Computed properties of Y4NiPd3Si2 (Cm)

This crystal was derived from Y2Ni2Si (Immm; itself a constructed crystal) by replacing 75% of the Ni by Pd in an ordered pattern.

r2SCAN: meta-GGA DFT (VASP), gave the structure
PBEsol: plane-wave DFT (VASP), relaxed for itself
PET-OMat-S: machine-learned potential, relaxed for itself

Computing times, on virtual CPUs of a shared Intel Xeon server
Method | k-points | One run
r2SCAN (VASP) | 6×6×5 | not given
r2SCAN (GPAW) | 6×6×5 | 5.8 min on 8 CPUs
PBEsol (VASP) | 6×6×5 | not given
MS-B86bl (VASP) | 6×6×5 | not given
PET-OMat-S | n/a | under 1 s on 1 CPU
One run is the wall time to compute the 10-atom cell from scratch, at fixed geometry with those k-points, plus any analysis of its bands, orbitals and charges, which differs between methods.

The properties listed below are for a state with no moment on Ni. The density of states is a broadened average over interpolated bands, and can be 20% or more from the value at the Fermi level itself.

Monoclinic, Cm (No. 8), with a = 6.889 Å, b = 8.503 Å, c = 6.891 Å, β = 104.5°
Si 2a (0.764, 0, 0.751), 2a (0.249, 0, 0.234)
Ni 2a (0.123, 0, 0.876)
Pd 2a (0.624, 0, 0.374), 2a (0.367, 0, 0.634), 2a (0.875, 0, 0.127)
Y 4b (0.495, 0.198, 0.996), 4b (0.004, 0.196, 0.506)

At 0 K, PET-OMat-S finds it unstable, with imaginary vibration in a supercell of 80 atoms (down to 29i cm⁻¹).

Property | r2SCAN | PBEsol | PET-OMat-S
Formation energy (eV/atom) | −0.864 | −0.862 | −0.829
Volume per atom (Å³) | 19.54 | 19.02 | 19.78
Bulk modulus (GPa) | n/a | n/a | 102
Density of states within 0.4 eV of E_F (states/eV per atom) | 0.61 | 0.66 | n/a

It has no band gap in r2SCAN.